Relaxed point defects in Ge5Te2S8 (P-4)

Each is one defect in a periodic cell, named by the atoms that it adds and removes. Nearby atoms may have rearranged, and its site needn't be the most stable one. Unless it was free, the lattice is the bulk crystal's, which may come from another functional.

One Ge vacancy (Ge19S32Te8), relaxed in r2SCAN:
59
Lattice="8.6484 8.6484 0 -8.6484 8.6484 0 0 17.2968 15.1087" pbc="T T T"
Ge 0 8.648 0
Te -1.982 7.62 1.308
Te 1.982 9.677 1.308
S -0.298 4.115 1.526
S 0.298 13.182 1.526
Te -1.222 16.699 1.604
Te 1.222 17.894 1.604
Ge -0.864 5.854 2.806
Ge 0.864 11.443 2.806
Ge -0.442 14.692 3.002
Ge 0.442 19.902 3.002
S 0.912 6.719 3.838
S -0.912 10.578 3.838
S -6.369 11.901 4.071
S -2.279 14.044 4.071
S 2.57 11.912 4.18
S 6.078 14.033 4.18
S 1.185 15.383 4.337
S -1.185 19.211 4.337
Ge -1.522 12.265 5.159
Ge -7.126 13.68 5.159
Ge 1.685 13.518 5.439
Ge -1.685 21.075 5.439
S -3.275 11.351 6.17
S -5.374 14.594 6.17
S 0.018 12.745 6.698
S 3.235 14.518 6.683
S -3.235 20.075 6.683
S -0.018 21.849 6.698
Ge -4.324 12.973 7.277
Ge -4.324 21.621 7.832
S -2.778 14.061 8.425
S -4.552 17.279 8.411
S 4.552 17.314 8.411
S 2.778 20.532 8.425
S -5.946 20.572 8.939
S -2.703 22.671 8.939
Ge -3.779 15.612 9.67
Ge 3.779 18.982 9.67
Ge -5.031 18.819 9.95
Ge -3.617 24.423 9.95
S -1.914 16.112 10.772
S 1.914 18.482 10.772
S 5.385 19.867 10.929
S 3.263 23.375 10.929
S -3.253 19.576 11.038
S -5.396 23.666 11.038
S -1.929 25.033 11.27
S 1.929 26.858 11.27
Ge 2.605 16.855 12.107
Ge -2.605 17.738 12.107
Ge 2.794 25.081 12.303
Ge -2.794 26.81 12.303
Te 0.597 16.075 13.505
Te -0.597 18.519 13.505
S 4.533 25.647 13.583
S -4.533 26.243 13.583
Te 1.029 23.963 13.801
Te -1.029 27.927 13.801
